Relaxed structures from a DFT study of atomic I adsorbed on Si-terminated tetragonal WSi2(112)

They can include metastable forms and reference structures, such as a clean host or a free molecule. Learned potentials proposed many of the starting structures, and made any amorphous part.

A slab (ISi60W24), relaxed in rev-vdW-DF2 with the first 48 atoms held:
85
Lattice="12.8777 0 0 -3.2607 9.6582 0 0 0 25" pbc="T T F"
Si 3.079 3.092 6
Si 9.518 3.092 6
Si -0.154 6.311 6
Si 6.285 6.311 6
Si 3.051 9.531 6
Si 9.49 9.531 6
Si 5.51 2.3 6.67
Si 11.949 2.3 6.67
Si 2.276 5.519 6.67
Si 8.715 5.519 6.67
Si -0.957 8.739 6.67
Si 5.482 8.739 6.67
W 1.479 1.485 7.322
W 7.918 1.485 7.322
W 4.685 4.705 7.322
W 11.124 4.705 7.322
W 1.451 7.924 7.322
W 7.89 7.924 7.322
Si 3.887 0.671 7.973
Si 10.326 0.671 7.973
Si 0.654 3.89 7.973
Si 7.093 3.89 7.973
Si 3.86 7.109 7.973
Si 10.299 7.109 7.973
Si 3.085 3.098 8.643
Si 9.524 3.098 8.643
Si -0.148 6.317 8.643
Si 6.29 6.317 8.643
Si 3.057 9.537 8.643
Si 9.496 9.537 8.643
W 5.493 2.283 9.294
W 11.932 2.283 9.294
W 2.26 5.503 9.294
W 8.699 5.503 9.294
W -0.973 8.722 9.294
W 5.465 8.722 9.294
Si 1.462 1.468 9.946
Si 7.901 1.468 9.946
Si 4.668 4.688 9.946
Si 11.107 4.688 9.946
Si 1.435 7.907 9.946
Si 7.874 7.907 9.946
Si 3.893 0.676 10.616
Si 10.332 0.676 10.616
Si 0.66 3.896 10.616
Si 7.099 3.896 10.616
Si 3.866 7.115 10.616
Si 10.304 7.115 10.616
W 3.076 3.089 11.271
W 9.517 3.09 11.272
W -0.15 6.306 11.264
W 6.282 6.308 11.271
W 3.052 9.528 11.271
W 9.485 9.533 11.268
Si 5.5 2.299 11.876
Si 11.942 2.299 11.876
Si 2.268 5.52 11.878
Si 8.711 5.521 11.865
Si -0.955 8.738 11.874
Si 5.477 8.737 11.877
Si 1.462 1.454 12.755
Si 7.907 1.452 12.758
Si 4.669 4.672 12.758
Si 11.107 4.682 12.78
Si 1.435 7.892 12.768
Si 7.882 7.887 12.772
W 3.916 0.702 13.183
W 10.357 0.703 13.185
W 0.68 3.92 13.178
W 7.12 3.923 13.175
W 3.892 7.14 13.177
W 10.327 7.134 13.162
Si 3.083 3.044 13.889
Si 9.514 3.059 13.879
Si -0.152 6.271 13.884
Si 6.298 6.252 13.888
Si 3.059 9.48 13.887
Si 9.496 9.479 13.886
Si -0.746 2.224 14.374
Si 5.738 2.204 14.366
Si 2.486 5.423 14.377
Si 5.712 8.624 14.373
Si -0.817 8.675 14.364
Si 8.927 5.424 14.469
I 8.863 5.477 16.978
